Relaxed surfaces of SiSTe (C2/m)

Miller indices refer to the conventional cell with roughly a = 12.1 Å, b = 6.0 Å, c = 6.0 Å, beta = 119.7°. A slab's termination, or an adsorbate's site, needn't be the most stable one. Unless it was free, the lattice is the bulk crystal's, which may come from another functional.

A (001) slab (6 S, 6 Si and 6 Te atoms), relaxed in r2SCAN+rVV10:
18
Lattice="5.9683 0 0 2.9842 6.0417 0 0 0 27.3139" pbc="T T F"
S 5.968 2.563 7.094
Te 2.984 0.31 8.151
Si 1.396 2.183 8.671
Si 4.573 2.183 8.671
Te 2.984 4.082 9.132
S 5.968 1.768 10.246
S 5.968 4.975 12.096
Te 2.984 2.634 13.158
Si 4.573 4.519 13.657
Si 7.364 4.519 13.657
Te 5.968 0.363 14.156
S 5.968 4.064 15.218
S 2.984 1.229 17.068
Te 2.984 4.957 18.182
Si 1.588 0.814 18.643
Si 4.38 0.814 18.643
Te 5.968 2.687 19.163
S 2.984 0.434 20.22

A (20-1) slab (8 S, 8 Si and 8 Te atoms), relaxed in r2SCAN+rVV10:
24
Lattice="5.9683 0 0 2.9842 6.2424 0 0 0 32.2801" pbc="T T F"
Te 5.968 5.796 7.055
S 5.968 1.706 8.321
Si 1.396 0.178 8.88
Si 4.573 0.178 8.88
S 2.984 4.87 9.375
Te 2.984 0.827 10.724
Te 5.968 2.948 11.927
S 2.984 5.2 13.128
Si 4.379 3.688 13.728
Si 7.557 3.688 13.728
S 2.984 2.173 14.319
Te 5.968 4.43 15.532
Te 5.968 0.309 16.748
S 2.984 2.566 17.961
Si 1.589 1.051 18.552
Si 4.379 1.051 18.552
S 5.968 5.781 19.152
Te 5.968 1.791 20.353
Te 2.984 3.912 21.556
S 5.968 6.112 22.905
Si 4.573 4.561 23.4
Si 7.364 4.561 23.4
S 5.968 3.033 23.959
Te 2.984 5.185 25.225
